Relaxed structures: P63/mmc Mg(0001) on P4/mmm FePt(101)

3 cells of Mg(0001) on 2 of FePt(101), with [01-10] along [1-1-1]; the film is strained by +0.2% and −2.3% in the plane and +0.6% along its normal. The learned potential PET-MAD placed the film on the substrate, for up to three pairs of terminations. DFT then relaxed up to 6 Å on each side of the interface, with the rest of the substrate held and the rest of the film rigid, and the same atoms of each slab alone.

The interface (Fe12Mg15Pt12), relaxed in r2SCAN+rVV10:
39
Lattice="2.7272 4.6038 0 -2.7272 4.6038 0 0 0 38.4" pbc="T T F"
Fe 0 1.13 7.324
Pt -1.364 3.432 7.324
Pt 1.364 3.432 7.324
Fe 0 5.734 7.324
Fe 0 2.746 9.521
Pt -1.364 5.048 9.521
Pt 1.364 5.048 9.521
Fe 0 7.349 9.521
Fe 0 4.361 11.719
Pt -1.364 6.663 11.719
Pt 1.364 6.663 11.719
Fe 0 8.965 11.719
Fe 0.015 1.313 13.916
Pt -1.363 3.622 13.919
Pt 1.365 3.64 13.893
Fe -0.015 5.918 13.919
Fe 0.105 2.872 16.04
Fe -0.1 7.473 16.046
Pt 1.363 5.249 16.109
Pt -1.365 5.128 16.191
Pt -1.354 2.663 18.151
Fe 2.564 4.747 18.342
Fe 0.157 4.752 18.343
Pt -1.356 6.872 18.412
Mg -1.399 5.027 20.601
Mg 1.299 6.476 20.564
Mg 1.312 3.51 20.672
Mg 0.363 1.931 23.227
Mg 0.367 5.011 23.235
Mg 0.384 8.069 23.217
Mg 1.311 3.466 25.826
Mg -1.416 5.001 25.826
Mg 1.311 6.535 25.826
Mg 0.371 1.931 28.434
Mg 0.371 5 28.434
Mg 0.371 8.069 28.434
Mg 1.312 3.465 31.063
Mg -1.415 5 31.063
Mg 1.312 6.535 31.063

The strained slab of P63/mmc Mg(0001) alone (Mg15), relaxed in r2SCAN+rVV10:
15
Lattice="2.7272 4.6038 0 -2.7272 4.6038 0 0 0 24" pbc="T T F"
Mg 1.306 2.954 6.712
Mg -1.421 4.488 6.71
Mg 1.306 6.023 6.711
Mg 0.365 1.42 9.368
Mg 0.365 4.489 9.37
Mg 0.365 7.558 9.368
Mg 1.306 2.954 11.996
Mg -1.421 4.489 11.996
Mg 1.306 6.023 11.996
Mg 0.366 1.419 14.604
Mg 0.366 4.488 14.604
Mg 0.366 7.557 14.604
Mg 1.307 2.953 17.234
Mg -1.421 4.488 17.234
Mg 1.307 6.022 17.234
